Relaxed point defects in KNbSe2 (R3m)

Each is one defect in a periodic cell, named by the atoms that it adds and removes. Nearby atoms may have rearranged, and its site needn't be the most stable one. Unless it was free, the lattice is the bulk crystal's, which may come from another functional.

Nb in place of one K atom (K11Nb13Se24, charge -1, atomic moments summing to 3.9 μB), loosely relaxed in r2SCAN+rVV10:
48
Lattice="10.8017 0 0 1.8003 7.2757 8.0369 5.4008 -5.197 8.0369" pbc="T T T"
Se 7.21 0.023 1.646
Se 10.793 0.008 1.644
Se 3.6 0.017 1.658
K 5.427 -1.028 4.048
K 9.006 -1.049 4.038
K 12.616 -1.045 4.048
K 10.813 2.108 4.031
K 3.647 2.168 4.069
K 7.179 2.18 4.062
Se 7.2 -2.101 6.395
Se 10.801 -2.086 6.408
Se 14.412 -2.089 6.397
Se 8.999 1.049 6.402
Se 12.602 1.049 6.401
Se 5.406 1.051 6.419
Se 3.674 4.199 6.425
Se 7.139 4.202 6.431
Se 10.8 4.18 6.397
Nb 5.402 -3.122 8.032
Nb 8.989 -3.141 8.015
Nb 12.611 -3.115 8.023
Nb 7.198 -0.016 8.015
Nb 10.798 0.008 8.039
Nb 14.405 -0.007 8.015
Nb 8.992 3.145 8.015
Nb 12.62 3.149 8.006
Nb 10.799 6.241 8.046
Nb 5.398 3.12 8.071
Nb 3.606 6.234 8.072
Nb 7.198 6.241 8.075
Se 7.206 -2.089 9.65
Se 10.796 -2.102 9.655
Se 14.404 -2.077 9.651
Se 5.402 1.005 9.669
Se 8.97 1.056 9.653
Se 12.627 1.063 9.654
Se 3.59 4.145 9.695
Se 7.214 4.149 9.693
Se 10.805 4.151 9.651
Nb 10.794 0.007 11.281
K 7.289 -0.018 12.096
K 14.32 -0.01 12.092
K 9.071 3.036 12.106
K 12.557 3.043 12.109
K 5.422 3.069 12.09
Se 10.805 2.001 14.469
Se 7.213 2.063 14.471
Se 14.399 2.068 14.467

Nb in place of one K atom (K11Nb13Se24, charge -3, atomic moments summing to 3.7 μB), loosely relaxed in r2SCAN+rVV10:
48
Lattice="10.8017 0 0 1.8003 7.2757 8.0369 5.4008 -5.197 8.0369" pbc="T T T"
Se 7.217 0.036 1.645
Se 3.595 0.014 1.678
Se 10.794 0.01 1.653
K 8.996 -1.026 4.044
K 10.815 2.118 4.032
K 5.441 -1.008 4.051
K 12.614 -1.04 4.065
K 3.643 2.199 4.083
K 7.167 2.213 4.066
Se 7.199 -2.111 6.377
Se 10.784 -2.102 6.384
Se 14.427 -2.103 6.367
Se 5.401 1.068 6.405
Se 9.006 1.07 6.397
Se 12.581 1.057 6.403
Se 3.661 4.197 6.444
Se 7.146 4.199 6.446
Se 10.804 4.19 6.386
Nb 5.407 -3.125 8.024
Nb 8.973 -3.149 8.019
Nb 12.624 -3.094 8.006
Nb 7.18 -0.024 7.997
Nb 14.418 -0.027 7.992
Nb 9.001 3.187 8.03
Nb 12.61 3.184 8.022
Nb 10.781 -0.035 8.056
Nb 5.402 3.13 8.08
Nb 3.61 6.23 8.081
Nb 7.192 6.224 8.09
Nb 10.808 6.227 8.052
Se 10.787 -2.154 9.65
Se 8.934 1.074 9.645
Se 7.201 -2.082 9.652
Se 14.409 -2.076 9.651
Se 5.396 0.997 9.666
Se 12.682 1.092 9.664
Se 7.213 4.147 9.726
Se 3.592 4.15 9.719
Se 10.807 4.157 9.681
Nb 10.813 -0.001 11.106
K 7.324 -0.018 12.095
K 14.291 -0.018 12.1
K 5.415 3.035 12.098
K 9.096 2.994 12.113
K 12.542 3.008 12.124
Se 10.808 1.998 14.486
Se 7.216 2.054 14.473
Se 14.396 2.063 14.477

Nb in place of one K atom (K11Nb13Se24, charge +1, atomic moments summing to 2.5 μB), loosely relaxed in r2SCAN+rVV10:
48
Lattice="10.8017 0 0 1.8003 7.2757 8.0369 5.4008 -5.197 8.0369" pbc="T T T"
Se 3.597 -0.014 1.566
Se 7.191 -0.011 1.613
Se 10.811 -0.014 1.596
K 5.405 -1.054 4.022
K 9.025 -1.045 4.037
K 12.617 -1.05 4.014
K 3.616 2.023 4.052
K 7.224 2.056 4.062
K 10.819 2.054 4.052
Se 3.7 4.201 6.291
Se 7.113 4.199 6.312
Se 7.208 -2.069 6.424
Se 14.389 -2.067 6.439
Se 5.41 0.994 6.444
Se 12.606 1.014 6.443
Se 10.801 4.158 6.398
Se 10.818 -2.062 6.455
Se 9.009 1.021 6.45
Nb 5.398 -3.115 8.037
Nb 9.001 -3.116 8.023
Nb 5.407 3.115 7.997
Nb 9.008 3.13 8.011
Nb 12.603 3.124 7.997
Nb 3.602 6.239 7.975
Nb 7.195 6.242 7.989
Nb 10.797 6.246 8.013
Nb 12.6 -3.09 8.079
Nb 7.222 -0.018 8.074
Nb 10.802 0.008 8.064
Nb 14.387 -0.007 8.079
Se 3.603 4.164 9.593
Se 7.195 4.169 9.609
Se 10.809 4.168 9.627
Se 7.211 -2.114 9.665
Se 14.421 -2.089 9.688
Se 5.409 1.049 9.665
Se 9.057 1.028 9.743
Se 12.555 1.046 9.74
Se 10.786 -2.01 9.767
Nb 10.76 -0.009 11.835
K 5.406 3.138 12.05
K 7.195 -0.015 12.071
K 14.4 0.015 12.092
K 9.007 3.151 12.064
K 12.621 3.154 12.073
Se 10.804 1.977 14.322
Se 7.191 2.095 14.428
Se 14.41 2.121 14.455

Nb in place of one Se atom (K12Nb13Se23, charge -1, atomic moments summing to 1.5 μB), loosely relaxed in r2SCAN+rVV10:
48
Lattice="10.8017 0 0 1.8003 7.2757 8.0369 5.4008 -5.197 8.0369" pbc="T T T"
Se 7.269 0.099 1.51
Se 3.632 -0.004 1.563
Se 10.825 -0.244 1.749
K 5.6 -0.952 3.745
K 7.244 2.154 3.934
K 3.614 2.023 4.006
K 10.755 2.034 3.955
K 8.951 -1.078 4.057
K 12.767 -1.074 4.152
Se 5.327 0.933 6.342
Se 7.079 -2.113 6.354
Se 10.802 -2.028 6.359
Se 8.923 1.029 6.359
Se 12.493 1.132 6.405
Se 3.548 4.104 6.398
Se 10.734 4.143 6.375
Se 7.16 4.157 6.354
Nb 4.285 -1.683 6.799
Nb 12.668 -3.041 7.897
Nb 8.982 -3.12 7.986
Nb 7.146 -0.019 7.992
Nb 10.721 0.042 8.012
Nb 5.364 3.084 7.989
Nb 8.929 3.101 7.985
Nb 3.629 6.15 8.035
Nb 10.812 6.21 7.996
Nb 7.231 6.264 7.964
Nb 14.231 0.347 8.149
Nb 12.513 3.165 8.052
Nb 5.608 -3.42 8.158
Se 14.493 -2.007 9.462
Se 10.825 -2.082 9.589
Se 8.905 1.031 9.625
Se 7.162 4.173 9.584
Se 10.684 4.17 9.643
Se 7.267 -2.084 9.692
Se 5.419 1.1 9.698
Se 3.616 4.106 9.662
Se 12.366 1.142 9.78
K 14.358 0.035 12.008
K 8.968 3.073 12.044
K 7.145 -0.047 12.07
K 10.682 -0.047 12.079
K 5.491 3.217 12.138
K 12.605 3.205 12.089
Se 7.251 1.967 14.441
Se 10.797 2.06 14.408
Se 14.462 2.122 14.364

Nb in place of one Se atom (K12Nb13Se23, charge -3), relaxed in r2SCAN+rVV10:
48
Lattice="10.8017 0 0 1.8003 7.2757 8.0369 5.4008 -5.197 8.0369" pbc="T T T"
Se 7.29 0.115 1.503
Se 3.643 -0.001 1.553
Se 10.84 -0.27 1.77
K 5.629 -0.945 3.73
K 10.753 2.029 3.924
K 7.223 2.145 3.949
K 3.609 1.999 3.997
K 8.954 -1.068 4.069
K 12.799 -1.067 4.179
Se 7.084 -2.132 6.339
Se 5.312 0.929 6.332
Se 8.935 1.042 6.345
Se 7.155 4.156 6.344
Se 10.815 -2.005 6.37
Se 12.465 1.154 6.392
Se 3.536 4.091 6.392
Se 10.724 4.14 6.369
Nb 4.35 -1.639 6.847
Nb 12.709 -3.014 7.886
Nb 8.985 -3.113 7.986
Nb 7.178 -0.016 7.964
Nb 10.724 0.078 8.027
Nb 5.359 3.071 7.983
Nb 8.921 3.099 7.987
Nb 3.633 6.135 8.032
Nb 10.843 6.19 8.005
Nb 7.247 6.257 7.962
Nb 5.564 -3.466 8.149
Nb 14.151 0.334 8.139
Nb 12.493 3.167 8.064
Se 14.495 -2.003 9.474
Se 10.833 -2.08 9.595
Se 8.891 1.036 9.641
Se 7.15 4.171 9.578
Se 7.252 -2.098 9.671
Se 5.398 1.079 9.666
Se 3.621 4.097 9.665
Se 10.666 4.17 9.666
Se 12.347 1.162 9.818
K 7.12 -0.063 12.049
K 14.356 0.052 12.001
K 10.661 -0.047 12.083
K 8.941 3.08 12.051
K 12.623 3.23 12.112
K 5.508 3.214 12.153
Se 7.256 1.939 14.425
Se 10.81 2.064 14.402
Se 14.486 2.127 14.37

Nb in place of one Se atom (K12Nb13Se23, charge -2, atomic moments summing to 0.7 μB), relaxed in r2SCAN+rVV10:
48
Lattice="10.8017 0 0 1.8003 7.2757 8.0369 5.4008 -5.197 8.0369" pbc="T T T"
Se 7.281 0.108 1.508
Se 3.639 -0.004 1.563
Se 10.838 -0.258 1.765
K 5.617 -0.943 3.746
K 10.743 2.036 3.93
K 7.246 2.159 3.932
K 3.612 2.018 4
K 8.957 -1.079 4.062
K 12.793 -1.07 4.175
Se 5.321 0.936 6.347
Se 7.091 -2.122 6.352
Se 10.817 -2.013 6.365
Se 8.928 1.037 6.352
Se 12.465 1.154 6.383
Se 3.54 4.097 6.397
Se 10.721 4.137 6.373
Se 7.157 4.158 6.352
Nb 4.345 -1.649 6.815
Nb 12.702 -3.025 7.882
Nb 8.991 -3.119 7.988
Nb 7.165 -0.017 7.983
Nb 10.727 0.072 8.02
Nb 5.36 3.087 7.989
Nb 8.918 3.098 7.99
Nb 3.628 6.142 8.035
Nb 10.833 6.188 8.008
Nb 7.242 6.26 7.967
Nb 5.567 -3.455 8.144
Nb 14.158 0.331 8.125
Nb 12.497 3.165 8.058
Se 14.498 -1.999 9.455
Se 10.837 -2.079 9.589
Se 8.897 1.032 9.638
Se 7.156 4.174 9.589
Se 7.254 -2.096 9.673
Se 5.392 1.084 9.669
Se 3.617 4.103 9.667
Se 10.674 4.162 9.661
Se 12.354 1.156 9.803
K 14.351 0.048 12.002
K 7.125 -0.063 12.056
K 10.671 -0.048 12.082
K 8.957 3.07 12.058
K 5.501 3.213 12.143
K 12.616 3.212 12.107
Se 7.248 1.943 14.428
Se 10.805 2.06 14.411
Se 14.485 2.122 14.37

Se in place of one K atom (K11Nb12Se25, charge -3), relaxed in r2SCAN+rVV10:
48
Lattice="10.8017 0 0 1.8003 7.2757 8.0369 5.4008 -5.197 8.0369" pbc="T T T"
Se 10.775 0.041 1.676
Se 3.608 0.064 1.745
Se 7.213 0.083 1.666
K 8.984 -1.038 4.022
K 10.808 2.198 3.988
K 3.789 2.419 3.999
K 7.036 2.415 3.983
K 5.463 -1.009 4.07
K 12.609 -1.04 4.055
Se 10.775 -2.168 6.279
Se 14.428 -2.111 6.342
Se 8.949 1.114 6.272
Se 12.652 1.117 6.277
Se 7.213 -2.145 6.358
Se 5.41 1.112 6.379
Se 10.799 4.22 6.385
Se 7.172 4.185 6.549
Se 3.626 4.189 6.559
Nb 10.795 0.006 7.842
Nb 7.2 0.006 7.942
Nb 14.41 0.006 7.933
Nb 5.401 -3.127 8.008
Nb 9.007 -3.128 8.025
Nb 12.592 -3.12 7.95
Nb 9.001 3.12 8.039
Nb 12.587 3.131 8.034
Nb 5.402 3.114 8.132
Nb 10.794 6.255 8.069
Nb 3.604 6.23 8.16
Nb 7.197 6.231 8.154
Se 10.818 -2.016 9.49
Se 9.033 0.988 9.504
Se 12.574 0.99 9.486
Se 14.383 -2.058 9.588
Se 7.203 -2.05 9.616
Se 5.401 0.957 9.667
Se 10.796 4.155 9.678
Se 7.243 4.105 9.785
Se 14.359 4.1 9.778
K 14.096 -0.021 12.037
K 7.531 -0.009 12.057
Se 10.822 0.005 12.098
K 9.2 2.791 12.077
K 12.436 2.779 12.053
K 5.415 2.985 12.127
Se 7.242 2.031 14.494
Se 14.367 2.017 14.472
Se 10.803 2.012 14.599

Se in place of one K atom (K11Nb12Se25, charge -2, atomic moments summing to 0.8 μB), relaxed in r2SCAN+rVV10:
48
Lattice="10.8017 0 0 1.8003 7.2757 8.0369 5.4008 -5.197 8.0369" pbc="T T T"
Se 10.775 0.036 1.668
Se 3.608 0.065 1.738
Se 7.218 0.076 1.66
K 8.987 -1.044 4.021
K 10.809 2.18 3.992
K 3.778 2.394 4.002
K 7.045 2.385 3.989
K 5.459 -1.01 4.069
K 12.611 -1.045 4.051
Se 10.78 -2.162 6.29
Se 8.946 1.106 6.281
Se 12.652 1.106 6.286
Se 7.207 -2.144 6.362
Se 14.427 -2.108 6.353
Se 5.404 1.103 6.392
Se 10.797 4.219 6.381
Se 7.157 4.193 6.55
Se 3.653 4.194 6.555
Nb 10.79 0.009 7.847
Nb 14.409 0.004 7.949
Nb 5.401 -3.127 8.012
Nb 9.004 -3.125 8.021
Nb 12.595 -3.119 7.96
Nb 7.194 0 7.95
Nb 8.999 3.128 8.023
Nb 12.588 3.135 8.019
Nb 5.409 3.111 8.136
Nb 10.8 6.255 8.061
Nb 3.607 6.235 8.157
Nb 7.197 6.234 8.154
Se 10.814 -2.018 9.493
Se 9.024 0.997 9.498
Se 12.565 1 9.491
Se 7.201 -2.056 9.619
Se 14.383 -2.062 9.594
Se 5.4 0.957 9.67
Se 10.796 4.152 9.661
Se 3.559 4.104 9.766
Se 7.247 4.11 9.777
K 14.117 -0.019 12.04
K 7.512 -0.007 12.058
Se 10.832 0 12.085
K 9.189 2.814 12.074
K 12.45 2.806 12.056
K 5.414 2.998 12.124
Se 7.24 2.035 14.491
Se 14.368 2.023 14.476
Se 10.804 2.011 14.597

Se in place of one Nb atom (K12Nb11Se25, charge +1), relaxed in r2SCAN+rVV10:
48
Lattice="10.8017 0 0 1.8003 7.2757 8.0369 5.4008 -5.197 8.0369" pbc="T T T"
Se 7.248 -0.097 1.628
Se 3.601 -0.031 1.627
Se 10.822 0.023 1.616
K 3.616 2.124 4.044
K 7.233 2.051 4.004
K 10.859 2.086 4.034
K 5.415 -1.012 4.058
K 9.1 -1.041 4.071
K 12.638 -0.989 4.069
Se 10.916 -2.275 6.387
Se 14.416 -2.06 6.426
Se 7.229 -2.039 6.428
Se 5.408 1.09 6.381
Se 12.664 1.086 6.418
Se 8.92 1.213 6.394
Se 10.842 4.131 6.429
Se 3.649 4.216 6.387
Se 7.149 4.198 6.382
Nb 12.656 -3.259 8.021
Nb 9.052 -3.22 8.015
Nb 5.413 -3.098 8.025
Nb 7.145 0.112 8.038
Nb 14.455 0.073 8.013
Nb 5.393 3.144 8.029
Nb 12.706 3.144 8.02
Nb 8.928 3.237 8.035
Nb 7.191 6.242 8.022
Nb 10.851 6.207 8.029
Nb 3.616 6.27 8.021
Se 9.859 -0.543 8.055
Se 7.225 -2.062 9.646
Se 14.412 -2.061 9.62
Se 12.691 1.09 9.621
Se 10.845 4.136 9.641
Se 10.893 -2.317 9.681
Se 5.388 1.081 9.679
Se 8.84 1.264 9.715
Se 3.634 4.221 9.662
Se 7.148 4.215 9.67
K 10.826 0.008 11.892
K 12.668 3.044 12.018
K 7.201 0.01 12.1
K 14.422 -0.049 12.053
K 5.408 3.133 12.089
K 9.036 3.216 12.121
Se 10.813 2.033 14.404
Se 14.45 1.98 14.437
Se 7.219 2.104 14.442

Se in place of one Nb atom (K12Nb11Se25, charge -1, atomic moments summing to 1.6 μB), relaxed in r2SCAN+rVV10:
48
Lattice="10.8017 0 0 1.8003 7.2757 8.0369 5.4008 -5.197 8.0369" pbc="T T T"
Se 7.25 -0.096 1.633
Se 3.594 -0.002 1.597
Se 10.828 0.014 1.631
K 7.229 2.044 4.008
K 3.637 2.125 4.037
K 9.149 -1.051 4.127
K 5.408 -0.964 4.055
K 12.668 -1.012 4.058
K 10.846 2.065 4.053
Se 11.002 -2.418 6.219
Se 14.456 -2.076 6.411
Se 5.413 1.089 6.41
Se 12.644 1.058 6.369
Se 8.911 1.204 6.443
Se 10.808 4.109 6.449
Se 3.62 4.196 6.389
Se 7.128 4.189 6.38
Se 7.217 -1.975 6.452
Nb 9.093 -3.206 7.948
Nb 12.687 -3.283 7.981
Nb 5.428 -3.111 8.032
Nb 14.436 0.043 8.001
Nb 12.674 3.119 8.02
Nb 5.364 3.152 8.042
Nb 10.854 6.19 8.045
Nb 3.608 6.253 8.019
Nb 7.18 6.251 8.005
Se 9.746 -0.59 8.082
Nb 7.149 0.16 8.124
Nb 8.887 3.26 8.093
Se 10.899 -2.325 9.649
Se 14.417 -2.082 9.619
Se 12.627 1.018 9.593
Se 7.24 -2.083 9.663
Se 5.316 1.084 9.701
Se 10.846 4.133 9.663
Se 3.6 4.205 9.668
Se 7.097 4.278 9.682
Se 8.676 1.416 9.927
K 10.736 -0.008 11.833
K 14.381 -0.082 12.046
K 12.642 2.907 11.961
K 7.138 -0.014 12.125
K 5.414 3.123 12.087
K 9.027 3.33 12.186
Se 14.478 1.941 14.428
Se 10.789 2.01 14.376
Se 7.217 2.091 14.447

Se in place of one Nb atom (K12Nb11Se25, charge -3), relaxed in r2SCAN+rVV10:
48
Lattice="10.8017 0 0 1.8003 7.2757 8.0369 5.4008 -5.197 8.0369" pbc="T T T"
Se 7.272 -0.082 1.628
Se 3.608 0.026 1.586
Se 10.846 0.019 1.634
K 12.697 -1.034 4.042
K 3.67 2.141 4.034
K 7.258 2.052 4.014
K 9.179 -1.025 4.147
K 5.42 -0.935 4.052
K 10.867 2.061 4.062
Se 11.022 -2.467 6.12
Se 12.644 1.041 6.331
Se 14.489 -2.092 6.387
Se 5.435 1.093 6.413
Se 10.804 4.122 6.439
Se 3.627 4.195 6.386
Se 7.142 4.206 6.369
Se 7.241 -1.934 6.465
Se 8.948 1.225 6.468
Nb 9.131 -3.173 7.931
Nb 12.735 -3.267 7.969
Nb 5.447 -3.102 8.029
Nb 14.444 0.007 7.978
Nb 12.654 3.134 8.009
Nb 5.383 3.163 8.041
Nb 3.625 6.244 8.021
Nb 10.867 6.19 8.045
Nb 7.189 6.266 7.991
Se 9.776 -0.56 8.117
Nb 8.905 3.3 8.1
Nb 7.175 0.194 8.151
Se 10.945 -2.317 9.633
Se 14.442 -2.089 9.625
Se 12.619 0.987 9.573
Se 7.257 -2.073 9.673
Se 5.293 1.08 9.69
Se 10.864 4.148 9.669
Se 3.604 4.19 9.665
Se 7.108 4.315 9.681
Se 8.581 1.486 10.04
K 10.706 0.002 11.792
K 12.635 2.846 11.917
K 14.378 -0.084 12.028
K 7.115 -0.026 12.142
K 5.459 3.102 12.069
K 9.063 3.393 12.21
Se 10.794 2.019 14.372
Se 14.504 1.952 14.414
Se 7.244 2.092 14.449

Se in place of one Nb atom (K12Nb11Se25, charge -5), loosely relaxed in r2SCAN+rVV10:
48
Lattice="10.8017 0 0 1.8003 7.2757 8.0369 5.4008 -5.197 8.0369" pbc="T T T"
Se 7.347 -0.175 1.623
Se 3.53 -0.038 1.613
Se 10.814 -0.008 1.641
K 5.431 -0.85 4.021
K 12.643 -1.066 4.082
K 10.829 2.034 4.062
K 3.587 2.113 4.067
K 7.302 2.128 4.08
K 9.194 -0.964 4.307
Se 11.006 -2.44 6.247
Se 3.642 4.209 6.344
Se 7.084 4.295 6.338
Se 14.473 -2.105 6.374
Se 12.596 1.01 6.363
Se 5.439 1.108 6.401
Se 8.939 1.356 6.425
Se 10.831 4.117 6.392
Se 7.219 -1.955 6.483
Nb 12.761 -3.364 7.991
Nb 5.411 -3.125 8.026
Nb 14.453 0.006 7.973
Nb 12.692 3.132 7.975
Nb 5.374 3.191 8.022
Nb 8.864 3.387 8.033
Nb 3.589 6.222 8.009
Nb 10.898 6.157 7.995
Nb 7.158 6.294 7.996
Nb 9.107 -3.193 8.051
Nb 7.2 0.217 8.132
Se 9.617 -0.692 8.371
Se 14.423 -2.099 9.609
Se 12.648 1.02 9.574
Se 10.873 4.128 9.627
Se 7.147 -2.094 9.718
Se 5.301 1.085 9.673
Se 3.591 4.18 9.667
Se 7.086 4.349 9.667
Se 10.996 -2.739 9.854
Se 8.559 1.586 9.981
K 10.624 -0.115 11.481
K 14.378 -0.101 12.009
K 12.599 2.863 11.965
K 5.462 3.111 12.046
K 7.145 0.006 12.103
K 9.08 3.431 12.183
Se 14.502 1.924 14.385
Se 10.757 2.044 14.379
Se 7.249 2.098 14.407

Se in place of one Nb atom (K12Nb11Se25, charge -2, atomic moments summing to 0.8 μB), relaxed in r2SCAN+rVV10:
48
Lattice="10.8017 0 0 1.8003 7.2757 8.0369 5.4008 -5.197 8.0369" pbc="T T T"
Se 7.274 -0.088 1.626
Se 3.613 0.024 1.585
Se 10.849 0.021 1.637
K 12.698 -1.028 4.048
K 7.259 2.049 4.012
K 3.676 2.137 4.034
K 9.179 -1.033 4.148
K 5.422 -0.942 4.051
K 10.856 2.067 4.058
Se 11.022 -2.477 6.131
Se 12.66 1.057 6.343
Se 14.485 -2.086 6.396
Se 5.442 1.095 6.415
Se 10.798 4.115 6.446
Se 3.635 4.204 6.384
Se 7.139 4.205 6.372
Se 7.235 -1.942 6.463
Se 8.932 1.224 6.481
Nb 9.121 -3.178 7.93
Nb 12.72 -3.279 7.967
Nb 5.451 -3.102 8.035
Nb 14.44 0.034 7.977
Nb 12.671 3.125 8.005
Nb 5.381 3.165 8.04
Nb 10.876 6.193 8.048
Nb 3.626 6.256 8.02
Nb 7.195 6.266 7.991
Se 9.773 -0.559 8.098
Nb 8.892 3.282 8.105
Nb 7.172 0.18 8.155
Se 12.622 1.001 9.543
Se 10.935 -2.317 9.629
Se 14.433 -2.08 9.619
Se 7.262 -2.075 9.675
Se 5.298 1.084 9.692
Se 10.864 4.138 9.665
Se 3.607 4.2 9.663
Se 7.104 4.314 9.677
Se 8.567 1.479 10.042
K 10.706 0.008 11.778
K 12.65 2.845 11.917
K 14.369 -0.078 12.029
K 5.466 3.109 12.068
K 7.111 -0.028 12.153
K 9.068 3.383 12.21
Se 14.512 1.944 14.417
Se 10.8 2.017 14.372
Se 7.244 2.099 14.451

Se in place of one Nb atom (K12Nb11Se25, charge -4, atomic moments summing to 0.8 μB), loosely relaxed in r2SCAN+rVV10:
48
Lattice="10.8017 0 0 1.8003 7.2757 8.0369 5.4008 -5.197 8.0369" pbc="T T T"
Se 7.301 -0.146 1.631
Se 3.569 -0.013 1.61
Se 10.825 0.004 1.634
K 3.63 2.125 4.044
K 12.659 -1.049 4.068
K 5.421 -0.915 4.055
K 10.834 2.042 4.071
K 7.28 2.061 4.057
K 9.183 -1.004 4.208
Se 11.003 -2.45 6.188
Se 12.618 1.027 6.341
Se 7.098 4.253 6.343
Se 14.466 -2.1 6.386
Se 5.433 1.104 6.4
Se 10.81 4.114 6.418
Se 3.633 4.208 6.358
Se 7.238 -1.947 6.484
Se 8.943 1.284 6.456
Nb 12.733 -3.34 7.986
Nb 9.119 -3.197 7.997
Nb 5.427 -3.113 8.029
Nb 14.452 0.023 7.975
Nb 12.685 3.133 7.991
Nb 5.369 3.179 8.028
Nb 3.607 6.236 8.016
Nb 10.877 6.168 8.024
Nb 7.167 6.279 7.991
Nb 7.169 0.206 8.144
Nb 8.861 3.343 8.059
Se 9.661 -0.648 8.292
Se 14.422 -2.099 9.613
Se 12.62 0.998 9.572
Se 10.86 4.125 9.646
Se 10.993 -2.537 9.735
Se 7.19 -2.087 9.708
Se 5.287 1.09 9.688
Se 3.596 4.19 9.67
Se 7.085 4.334 9.672
Se 8.543 1.546 10.013
K 10.646 -0.054 11.615
K 12.619 2.853 11.943
K 14.367 -0.104 12.015
K 7.118 -0.008 12.128
K 5.457 3.107 12.06
K 9.069 3.41 12.203
Se 14.499 1.926 14.395
Se 10.771 2.026 14.372
Se 7.242 2.095 14.432

Se in place of one Nb atom (K12Nb11Se25, charge +2, atomic moments summing to 0.9 μB), relaxed in r2SCAN+rVV10:
48
Lattice="10.8017 0 0 1.8003 7.2757 8.0369 5.4008 -5.197 8.0369" pbc="T T T"
Se 7.228 -0.085 1.645
Se 3.606 -0.022 1.619
Se 10.809 0.018 1.614
K 7.228 2.06 4.001
K 9.074 -1.054 4.056
K 5.392 -1.023 4.058
K 12.626 -0.979 4.065
K 3.626 2.127 4.052
K 10.846 2.076 4.05
Se 10.878 -2.257 6.399
Se 7.204 -2.065 6.41
Se 14.397 -2.06 6.433
Se 5.428 1.081 6.387
Se 12.686 1.099 6.422
Se 8.918 1.177 6.392
Se 10.839 4.139 6.434
Se 3.661 4.223 6.387
Se 7.157 4.189 6.372
Nb 12.655 -3.266 8.029
Nb 8.994 -3.19 8.023
Nb 5.407 -3.102 8.026
Nb 7.148 0.044 8.031
Nb 14.47 0.084 8.016
Nb 5.406 3.145 8.027
Nb 8.923 3.235 8.026
Nb 12.724 3.156 8.02
Nb 7.211 6.23 8.024
Nb 10.819 6.232 8.027
Nb 3.611 6.268 8.023
Se 9.971 -0.49 8.053
Se 14.402 -2.059 9.621
Se 12.724 1.109 9.634
Se 10.838 4.14 9.627
Se 10.868 -2.292 9.676
Se 7.199 -2.076 9.659
Se 5.417 1.074 9.669
Se 8.859 1.209 9.693
Se 3.646 4.225 9.662
Se 7.16 4.195 9.677
K 10.854 0.027 11.915
K 12.653 3.075 12.008
K 7.208 0.001 12.105
K 14.445 -0.042 12.051
K 5.404 3.13 12.088
K 9.036 3.177 12.106
Se 10.818 2.048 14.426
Se 14.426 2.001 14.419
Se 7.21 2.1 14.444

One K vacancy (K23Nb24Se48, charge -1), relaxed in r2SCAN+rVV10:
95
Lattice="-3.6006 10.3939 8.0369 10.8017 2.0788 -8.0369 -5.4008 11.4333 -8.0369" pbc="T T T"
Se 5.398 13.516 -14.415
K 3.596 12.465 -12.037
Se 3.595 8.309 -9.662
Se 7.202 8.28 -9.672
Se -1.837 11.448 -9.67
Se 1.786 11.437 -9.68
Se 5.399 11.418 -9.708
Se -0.01 14.555 -9.664
Se 3.592 14.557 -9.703
Se 1.793 17.68 -9.663
Se 8.993 5.156 -9.624
Nb -0.016 10.405 -8.054
Nb 3.597 10.403 -8.062
Nb 7.195 10.394 -8.074
Nb 1.806 13.52 -8.06
Nb 5.402 13.51 -8.101
Nb 3.596 16.62 -8.06
Nb 7.195 4.163 -7.996
Nb 5.391 7.286 -8.028
Nb -3.63 10.412 -8.035
Nb -1.805 13.517 -8.033
Nb 0.001 16.631 -8.04
Nb 1.797 19.752 -8.033
Se 5.403 11.472 -6.463
Se 3.642 14.526 -6.456
Se 5.377 5.215 -6.387
Se 8.993 5.219 -6.373
Se -0.016 8.326 -6.419
Se 3.586 8.345 -6.406
Se 7.196 8.346 -6.411
Se -1.806 11.436 -6.414
Se 1.798 11.441 -6.433
Se 0.024 14.546 -6.411
Se -3.591 14.561 -6.394
Se -1.795 17.668 -6.407
Se 1.818 17.653 -6.411
Se 0.001 20.777 -6.395
K 3.567 4.148 -3.992
K 7.175 4.177 -3.994
K -1.8 7.243 -4.008
K 1.795 7.281 -4
K 5.396 7.321 -3.991
K -3.583 10.384 -4.006
K 0.028 10.408 -4.007
K 3.691 10.552 -4.006
K 7.114 10.559 -4.01
K -5.396 13.524 -3.999
K -1.756 13.52 -4.003
K 1.968 13.513 -4.004
K 3.692 16.473 -4.003
K -3.6 16.644 -3.999
K 0.035 16.613 -3.995
K -1.808 19.744 -3.999
K 1.821 19.703 -4.004
Se -1.786 9.347 -1.654
Se -3.589 12.482 -1.67
Se 1.785 3.113 -1.609
Se 0.001 6.209 -1.64
Se 3.599 6.241 -1.624
Se 1.826 9.369 -1.64
Se 5.402 9.374 -1.609
Se 0.032 12.492 -1.635
Se 3.636 12.506 -1.589
Se -5.409 15.603 -1.642
Se -1.799 15.599 -1.625
Se 1.807 15.591 -1.602
Se -7.23 18.737 -1.634
Se -3.613 18.718 -1.633
Nb -0.013 2.086 0.034
Nb -1.804 5.192 0.004
Nb 1.8 5.196 0.003
Nb 0.005 8.313 -0.025
Nb 3.603 8.319 0.004
Nb -1.803 11.439 -0.037
Nb 1.807 11.442 0.003
Nb 5.391 11.443 0.034
Nb -3.611 14.547 -0.022
Nb -0.011 14.558 0.009
Nb -5.416 17.679 -0.016
Nb -1.815 17.678 -0.003
Se -0.001 6.247 1.619
Se -1.804 9.357 1.591
Se 1.792 9.353 1.618
Se -3.633 12.447 1.578
Se -0.027 12.464 1.625
Se -5.41 15.589 1.603
Se -1.832 15.589 1.631
Se -7.204 18.715 1.622
Se 3.582 12.472 1.662
K -1.818 5.243 4.042
K -0.023 8.329 4.03
K -1.96 11.429 4.03
K 1.761 11.43 4.041
K -3.689 14.397 4.031
Se -3.654 10.431 6.445
